Relaxed structures: amorphous Ta52Ba25Sc15Si8 oxide

A learned potential made each cell by melting and quenching, and DFT then relaxed it at 0 K.

A cell of the glass, with its volume free (Ba8O64Sc5Si3Ta17), relaxed in r2SCAN+rVV10:
97
Lattice="11.108 0 0 0 11.108 0 0 0 11.108" pbc="T T T"
O 5.472 3.177 0.224
Ba 10.493 3.05 0.345
Ta 7.058 4.275 0.609
Ta 3.763 2.387 0.727
Ta 4.936 10.299 0.786
O 1.998 8.01 0.896
O 0.198 9.711 1.043
O 8.917 5.157 1.134
Si 10.117 10.849 1.18
O 3.341 4.208 1.254
O 7.875 2.61 1.378
Ta 10.332 6.349 1.54
Si 7.894 8.868 1.519
O 0.546 5.09 1.656
O 6.312 9.194 1.827
Ba 4.428 6.832 1.854
O 8.859 10.131 1.946
O 10.665 1.026 2.014
O 4.815 1.092 1.952
O 2.411 1.957 2.202
O 3.357 9.915 2.198
O 6.581 4.817 2.432
O 8.496 7.593 2.367
Ta 1.663 9.136 2.493
Sc 2.112 4.084 2.876
O 0.024 7.626 2.855
Ta 7.484 2.692 3.228
O 0.415 3.134 3.518
O 0.542 10.326 3.53
Ta 0.674 1.22 3.61
Ta 3.987 1.496 3.742
O 2.493 5.804 3.735
O 5.805 2.469 3.914
O 8.367 1.305 3.996
O 8.483 4.123 3.988
O 5.664 6.955 4.025
O 2.261 8.297 4.055
Ta 7.138 5.817 4.225
Sc 9.515 8.377 4.161
O 3.458 3.224 4.316
O 2.276 0.844 4.54
O 10.736 5.486 4.506
Ta 1.03 6.722 4.676
O 8.581 9.94 4.876
O 4.701 0.371 5.009
Sc 10.186 3.586 5.003
O 10.67 1.369 5.09
O 8.307 7.028 5.067
O 10.969 8.15 5.478
Ba 6.002 9.322 5.461
O 6.42 4.855 5.556
Ta 8.842 0.443 5.821
Ba 4.009 5.665 5.959
Ba 1.64 9.984 6.167
O 8.696 2.531 6.36
O 1.59 6.357 6.369
Ba 5.446 2.529 6.639
O 7.203 0.334 6.689
O 3.865 8.177 6.737
O 10.893 3.96 6.855
O 10.12 10.929 7.057
O 2.703 3.816 7.548
Ba 10.366 6.588 7.582
O 8.26 5.021 7.73
Ta 1.03 3.275 8.082
O 1.437 1.332 8.154
Ta 8.667 3.169 8.151
O 5.719 9.593 8.162
O 3.09 10.155 8.306
O 5.631 4.523 8.359
Ta 4.227 8.566 8.506
O 4.566 1.131 8.641
O 7.298 2.091 8.649
Sc 6.581 0.175 8.844
O 5.26 6.948 8.754
O 8.038 7.442 8.769
O 10.196 2.291 8.892
Sc 10.393 0.014 9.031
Ta 6.825 5.744 8.991
O 8.314 10.233 8.994
Ta 2.894 0.653 9.263
O 2.181 7.804 9.291
O 10.298 8.838 9.347
O 0.754 4.454 9.462
Si 8.621 8.751 9.534
Ba 3.302 5.183 9.757
O 1.145 10.425 9.843
O 8.019 4.226 10.007
O 2.688 2.546 10.256
Ta 0.943 8.594 10.453
O 4.42 8.953 10.721
O 6.177 0.001 10.834
O 9.772 0.392 10.877
O 6.23 5.838 10.901
O 10.78 7.09 11.016
O 3.467 0.394 11.106
O 8.148 8.562 11.07

A cell of the glass, with its volume free (Ba8O64Sc5Si3Ta17), relaxed in r2SCAN+rVV10:
97
Lattice="11.2132 0 0 0 11.2132 0 0 0 11.2132" pbc="T T T"
Ba 3.329 10.366 0.114
O 10.861 5.641 0.229
O 1.851 8.126 0.426
O 9.065 3.065 0.549
Ta 11.054 10.146 0.733
Ta 7.216 3.749 0.988
Sc 9.055 7.134 0.974
O 9.655 0.062 1.088
Ba 2.982 3.065 1.056
O 10.667 8.292 1.118
O 0.245 2.816 1.184
O 4.973 8.062 1.163
O 8.464 5.231 1.359
Ta 10.31 4.318 1.594
O 2.733 6.135 1.556
O 4.459 0.833 1.783
O 6.922 2.308 2.005
O 5.937 4.922 1.953
Ta 4.61 6.282 2.135
Sc 0.895 7.002 2.088
Ba 7.188 11.009 2.062
O 0.738 10.406 2.379
O 8.193 8.186 2.491
O 0.759 4.874 2.741
O 10.195 6.426 2.834
O 3.226 10.014 3.203
O 9.739 3.801 3.368
Ta 3.86 0.541 3.485
O 5.528 7.276 3.483
Ba 11.052 1.51 3.553
O 2.588 1.905 3.692
O 4.075 5.328 3.746
Ta 8.953 7.465 4.038
O 1.653 7.727 3.959
O 8.841 0.082 4.191
Sc 1.341 9.717 4.169
O 7.715 5.979 4.319
O 10.417 8.808 4.296
O 5.434 0.442 4.491
Ta 10.973 4.921 4.504
Ta 5.892 5.607 4.673
O 5.746 3.838 5.149
O 1.494 5.537 5.242
Ba 5.19 9.147 5.194
O 9.964 6.196 5.422
O 8.095 8.687 5.356
O 0.003 3.374 5.516
Si 1.86 7.084 5.478
Ta 9.488 10.145 5.471
O 2.643 10.553 5.621
O 0.144 10.85 5.59
Ba 3.175 3.675 5.869
O 3.299 7.418 6.089
O 5.773 6.574 6.248
Ba 7.096 2.001 6.251
O 0.817 7.71 6.566
O 1.551 1.89 6.761
O 8.741 0.004 6.911
Ta 1.715 0.018 7.111
O 9.371 2.748 7.18
O 10.024 9.082 7.346
Ta 11.105 2.727 7.538
Ba 8.126 6.909 7.538
O 7.057 4.385 7.726
Sc 4.415 7.114 7.749
O 0.773 4.526 7.764
O 5.548 8.951 7.768
O 3.323 0.471 8.051
O 11.111 0.693 8.132
O 4.934 2.675 8.094
O 4.047 5.179 8.084
Ta 0.253 8.253 8.31
O 1.531 9.668 8.278
O 5.849 0.338 8.55
Ta 9.473 10.742 8.674
Si 4.499 1.29 8.844
Ta 5.658 4.424 8.825
O 7.814 9.719 8.839
Si 6.222 9.986 8.804
O 10.365 6.599 8.883
O 6.038 6.419 9.125
O 1.527 6.918 9.193
O 10.944 3.255 9.543
Ta 0.368 5.186 9.488
O 3.888 7.866 9.685
O 8.98 0.86 9.812
O 10.551 9.485 9.817
O 4.038 1.504 10.342
O 5.736 9.601 10.331
O 6.275 3.725 10.548
O 2.029 4.902 10.459
Ta 5.753 7.649 10.676
Ta 2.764 6.723 10.773
Sc 10.44 1.753 10.93
O 7.582 7.552 10.944
O 0.806 0.278 11.02
O 4.607 5.959 11.201

A cell of the glass, with its volume free (Ba9O68Sc5Si2Ta19), relaxed in r2SCAN+rVV10:
103
Lattice="11.4561 0 0 0 11.4561 0 0 0 11.4561" pbc="T T T"
O 2.289 6.527 0.109
O 4.81 7.805 0.272
O 1.451 1.284 0.609
O 7.008 3.322 0.672
O 10.429 6.592 0.902
Ba 1.047 10.012 0.902
O 3.386 3.318 0.987
Ta 3.234 1.421 1.113
O 6.826 9.745 1.251
Sc 6.728 5.33 1.393
Ta 3.432 6.927 1.543
O 9.108 2.084 1.567
O 4.735 5.373 1.562
Sc 8.181 11.286 1.6
Ba 0.117 3.366 1.71
O 10.143 10.614 1.955
O 8.647 4.697 2.14
O 7.656 7.129 2.12
O 3.205 11.156 2.125
O 2.657 8.421 2.343
O 6.915 1.065 2.648
Ta 9.469 6.341 2.638
Ta 7.588 2.764 2.691
O 2.689 5.689 2.835
Ta 6.604 8.747 2.848
O 4.246 1.872 2.924
Ta 3.837 4.049 2.935
O 6.072 3.933 3.017
O 5.054 7.557 3.013
O 2.084 3.245 3.298
O 11.26 5.71 3.287
O 8.012 10.137 3.421
O 9.911 8.127 3.456
O 5.288 10.053 3.709
Ta 4.049 0.13 3.828
Ta 9.935 10.128 3.778
Sc 3.602 8.382 4.273
O 0.388 10.172 4.332
O 9.834 0.485 4.363
O 8.419 2.978 4.373
O 8.837 5.949 4.441
O 2.319 0.901 4.535
O 7.267 8.085 4.609
O 11.011 3.089 4.667
O 4.051 4.445 4.773
Ta 0.727 6.1 4.907
O 1.946 7.426 4.885
O 3.071 10.176 4.934
Sc 1.496 2.698 5.109
Ba 6.31 5.528 5.129
Ta 9.008 7.613 5.448
O 4.849 0.759 5.519
Ta 9.692 2.007 5.463
O 9.489 9.459 5.694
Ta 1.383 11.016 5.656
O 1.481 4.669 5.867
O 7.804 1.025 5.984
O 10.845 6.874 5.977
O 4.56 7.893 6.064
O 0.35 1.091 6.173
Ba 6.647 10.156 6.23
O 3.179 2.611 6.61
Si 4.115 1.312 6.87
O 6.749 3.549 6.878
Sc 3.331 4.625 6.88
O 8.174 7.358 7.045
O 1.34 9.697 7.118
O 2.921 0.249 7.325
O 9.343 2.497 7.304
O 5.05 5.673 7.435
Ta 7.358 1.965 7.538
O 2.609 6.373 7.723
Ta 4.313 7.416 7.854
O 5.327 1.461 7.955
O 4.571 9.683 8.026
Ba 10.584 8.605 8.266
Ta 2.722 9.983 8.445
O 7.702 0.026 8.503
O 10.69 11.246 8.497
Ba 7.614 5.378 8.561
O 2.662 4.115 8.87
Ba 0.922 1.822 9.144
O 5.81 7.704 9.201
O 2.899 8.213 9.157
O 7.561 2.736 9.451
O 9.451 6.627 9.543
O 0.529 6.884 9.597
Ta 9.258 11.424 9.633
Ta 2.154 5.815 9.686
O 4.146 5.955 9.925
O 2.118 10.799 9.955
Ba 4.944 3.345 10.211
O 10.114 1.582 10.448
O 9.348 9.794 10.418
Ba 5.834 10.423 10.389
O 0.738 4.588 10.5
Si 5.352 6.873 10.537
Ta 10.649 5.841 10.653
O 9.553 4.215 10.898
O 6.532 5.84 10.924
O 4.307 1.007 11.141
Ta 8.538 2.568 11.126
O 7.848 0.65 11.183

A cell of the glass, with its volume free (Ba9O65Sc5Si3Ta17), relaxed in r2SCAN+rVV10:
99
Lattice="11.4242 0 0 0 11.4242 0 0 0 11.4242" pbc="T T T"
O 8.419 6.143 0.158
O 10.824 7.719 0.177
O 10.983 2.517 0.446
O 10.611 11.169 0.464
Ta 8.744 10.725 0.694
O 3.939 9.167 1.012
O 2.069 3.433 1.127
Ta 2.355 10.32 1.136
O 3.836 0.227 1.248
Ta 9.203 7.462 1.222
O 6.789 10.369 1.335
Ba 7.715 2.971 1.369
O 5.783 5.317 1.502
O 1.467 0.712 1.61
Ta 3.38 2.055 1.648
Ba 3.165 5.902 1.608
Ta 5.718 8.835 1.716
Ta 10.921 1.148 1.776
O 9.314 9.275 2.048
O 8.964 0.66 2.107
O 5.18 2.541 2.087
O 7.285 7.604 2.095
O 10.156 6.543 2.543
O 1.793 9.577 2.679
O 8.135 4.96 2.947
O 4.896 7.33 2.936
O 10.393 2.699 3.001
Ta 6.541 5.89 3.129
O 3.151 2.145 3.514
O 5.399 9.659 3.515
O 11.275 0.356 3.637
Sc 10.12 4.799 3.688
Ba 11.124 8.614 3.943
O 7.251 2.485 4.078
Sc 5.115 2.741 4.105
O 5.301 4.872 4.279
Ba 7.552 11.002 4.454
O 6.886 7.183 4.581
Ba 2.905 11.243 4.652
O 0.319 3.605 4.762
Ta 5.166 8.117 4.804
Ta 11.074 1.796 4.854
O 11.398 6.056 4.942
O 2.476 4.953 5.111
O 3.223 8.176 5.131
O 5.239 0.985 5.185
Si 8.137 2.94 5.35
O 8.979 4.31 5.261
O 9.314 1.74 5.629
Si 0.906 4.9 5.586
O 9.413 9.411 5.692
O 0.895 1.15 6.023
O 5.943 9.336 5.988
O 4.511 3.265 6.107
Ta 4.034 5.148 6.259
O 5.13 6.659 6.263
O 0.556 9.043 6.543
O 7.215 2.967 6.688
Ba 7.94 6.262 6.87
Ta 2.251 8.285 6.895
Ta 5.498 1.754 7.005
O 0.674 4.565 7.15
O 2.625 6.393 7.124
O 3.268 9.842 7.07
O 6.741 0.349 7.372
Ta 10.022 9.58 7.454
Sc 5.231 10.356 7.483
O 4.121 0.663 7.749
O 10.187 11.339 7.855
O 4.232 4.791 8.135
O 9.605 4.902 8.165
O 8.38 8.9 8.22
Ba 1.471 11.402 8.376
Si 11.157 4.864 8.479
Ba 8.838 2.138 8.689
O 5.547 2.531 8.79
O 2.226 8.184 8.817
O 11.034 8.826 8.94
O 0.449 6.148 9.207
O 6.906 6.796 9.186
O 5.779 9.68 9.232
Sc 2.767 6.079 9.261
O 11.354 3.49 9.4
Ta 7.178 8.528 9.72
Ta 4.681 3.833 9.908
O 2.495 4.125 9.904
Ta 0.697 7.966 10.287
O 1.795 1.38 10.382
O 4.452 5.692 10.517
Ba 5.495 0.427 10.634
O 6.469 4.008 10.584
Ta 1.192 3.006 10.802
O 8.053 0.551 10.863
O 8.526 9.034 11.026
O 1.459 9.665 11.029
Sc 6.453 5.948 11.096
O 2.052 6.873 11.051
O 4.152 2.561 11.201
O 6.071 8.049 11.33

A cell of the glass, with its volume free (Ba8O64Sc5Si3Ta17), relaxed in r2SCAN+rVV10:
97
Lattice="11.6025 0 0 0 11.6025 0 0 0 11.6025" pbc="T T T"
O 2.346 6.849 0.072
O 5.494 6.985 0.061
Ta 10.39 0.952 0.214
Ta 8.896 9.068 0.24
O 9.034 11.046 0.373
O 11.191 2.661 0.488
O 3.983 4.663 0.558
Ba 1.478 9.719 0.785
O 9.167 4.122 0.941
Ta 4.045 6.717 1.142
Ba 4.538 1.841 1.258
Sc 0.833 6.161 1.341
Ba 7.613 6.029 1.678
O 3.658 8.52 1.654
O 8.658 8.53 1.991
O 2.821 11.593 2.036
O 0.228 4.421 2.084
O 10.079 1.288 2.152
Ta 10.296 3.396 2.264
O 2.527 5.897 2.53
O 0.295 7.714 2.565
O 5.075 6.702 2.843
O 6.28 9.404 3.156
O 8.209 2.654 3.271
Sc 4.507 8.737 3.42
O 8.21 11.042 3.368
O 6.462 4.579 3.568
O 9.771 4.914 3.55
O 1.049 10.347 3.728
Ta 2.795 0.05 3.878
Ta 9.055 0.955 3.897
O 3.93 1.489 3.907
Ta 7.944 9.084 3.958
Ta 0.271 8.736 4.146
O 10.734 2.642 4.203
O 7.459 7.169 4.228
O 2.384 8.017 4.298
O 10.019 8.993 4.309
Ta 2.449 6.1 4.391
O 3.844 10.277 4.625
Ta 5.865 6.155 4.691
O 10.548 0.117 4.778
O 4.006 5.18 4.799
Ta 7.262 3.42 4.905
O 0.837 5.26 4.903
Ta 10.501 4.487 5.247
O 1.713 1.049 5.269
O 4.9 7.735 5.352
O 5.896 2.421 5.487
O 8.29 1.483 5.553
O 7.678 9.613 5.703
Ta 11.555 1.408 5.775
O 8.828 3.994 5.965
O 6.501 5.041 6.041
Ba 3.494 3.004 6.092
O 0.426 8.265 6.066
Sc 3.258 8.596 6.294
O 2.43 6.658 6.448
O 11.392 3.203 6.471
O 10.536 5.973 6.497
Ba 6.025 11.568 6.514
Ba 9.853 9.946 7.042
Ta 0.634 6.52 7.106
O 2.955 10.409 7.203
O 11.057 0.658 7.347
O 4.605 1.637 7.94
O 1.244 4.869 7.955
Ba 9.16 2.507 8.12
O 3.712 8.158 8.225
O 2.2 2.461 8.516
O 9.247 7.995 8.549
O 7.838 0.145 8.56
O 0.453 7.282 8.839
O 5.409 10.149 8.868
Ta 3.585 10.179 8.949
Si 1.198 3.646 9.043
Si 3.592 1.767 9.151
Ba 6.35 7.664 9.248
O 11.32 3.188 9.402
O 9.522 5.302 9.524
O 3.891 5.613 9.62
Sc 2.559 7.199 9.65
O 3.251 0.329 9.829
Ta 10.082 7.063 9.89
O 4.059 2.877 10.297
O 2.658 9.141 10.252
Ta 7.653 0.019 10.401
O 9.062 1.495 10.534
O 1.855 4.227 10.45
Si 3.505 4.413 10.63
O 7.458 9.679 10.675
Sc 10.539 4.262 10.957
O 6.227 0.842 11.113
O 8.499 7.29 11.081
O 10.586 8.754 11.092
O 0.149 11.578 11.24
O 11.225 6.075 11.334

A cell of the glass, with its volume free (Ba9O68Sc5Si2Ta19), relaxed in r2SCAN+rVV10:
103
Lattice="11.7625 0 0 0 11.7625 0 0 0 11.7625" pbc="T T T"
O 8.611 3.371 0.05
O 2.039 3.506 0.037
Ba 10.079 6.33 0.032
O 11.204 3.836 0.074
O 0.667 10.547 0.365
O 0.896 5.92 0.713
Ta 10.541 10.052 0.73
O 7.016 10.957 0.715
Ba 4.539 3.045 0.835
Si 0.856 4.316 0.778
O 4.23 10.992 1.03
O 7.892 7.827 1.195
Ta 1.972 0.124 1.353
O 11.077 8.428 1.396
Ba 5.362 6.636 1.625
O 6.777 1.856 1.761
Ta 8.249 3.307 1.891
O 3.351 8.269 1.919
Ta 7.729 0.243 2.086
O 0.43 0.921 2.113
O 9.239 1.578 2.228
O 6.748 4.436 2.163
O 9.616 4.756 2.216
O 9.504 10.738 2.208
O 2.823 1.639 2.267
O 0.792 3.775 2.333
O 3.271 5.102 2.573
Ta 4.23 9.765 2.589
O 2.154 10.473 2.643
O 5.807 8.911 2.899
Ba 1.175 7.256 3.002
Sc 10.709 0.3 3.427
Ta 1.375 2.363 3.486
O 6.958 11.417 3.6
Ba 8.264 8.742 3.725
O 8.365 3.425 3.982
Ta 9.684 5.37 4.039
O 10.639 6.904 4.004
O 0.07 10.609 4.235
Ta 3.679 4.869 4.325
O 5.201 6.015 4.255
O 3.921 10.583 4.318
O 11.382 2.119 4.369
O 4.94 3.427 4.357
Sc 6.617 4.62 4.403
O 8.054 6.173 4.413
O 2.017 0.865 4.653
O 2.148 3.54 4.736
Ta 1.874 10.656 4.743
O 9.384 0.577 4.803
O 2.133 8.725 5.075
Ba 5.266 0.932 5.289
Ta 9.448 2.377 5.311
O 10.252 4.299 5.502
O 2.769 6.149 5.544
O 7.7 2.117 6.102
O 6.831 4.663 6.435
O 1.777 10.945 6.643
Ta 2.477 7.667 6.715
Ba 0.966 2.213 6.94
O 9.997 2.146 7.141
O 4.773 2.901 7.195
O 0.728 7.946 7.257
O 3.483 9.104 7.434
Si 5.955 3.963 7.561
O 3.974 0.486 7.894
O 6.456 0.631 7.856
Ta 8.247 1.432 7.886
O 9.748 8.192 7.897
O 8.768 11.462 7.894
Ba 8.563 6.004 7.967
O 2.881 6.571 8.34
Ta 2.742 10.747 8.321
O 5.285 5.147 8.458
O 6.82 3.005 8.623
Ta 11.325 8.728 8.615
Ta 5.149 1.621 8.825
O 1.967 3.941 8.807
O 1.706 0.604 8.88
O 10.822 10.516 9.139
Ta 3.523 4.997 9.236
O 1.436 9.81 9.347
O 9.879 4.296 9.415
O 8.839 1.523 9.76
O 4.081 2.975 9.851
O 4.011 10.374 9.888
Sc 9.004 11.093 9.875
O 11.668 1.947 10.005
O 11.545 7.672 10.079
O 7.042 10.199 10.1
Sc 1.946 2.414 10.153
O 7.742 7.064 10.247
Sc 0.382 11.611 10.265
Ta 10.081 2.918 10.538
O 5.494 0.813 10.56
O 3.716 5.67 10.913
Ba 2.254 7.912 11.101
Ta 5.402 10.703 11.098
O 9.308 9.346 11.181
Ta 7.466 8.516 11.287
O 2.22 0.719 11.362
O 10.293 11.714 11.375
O 5.544 8.749 11.593
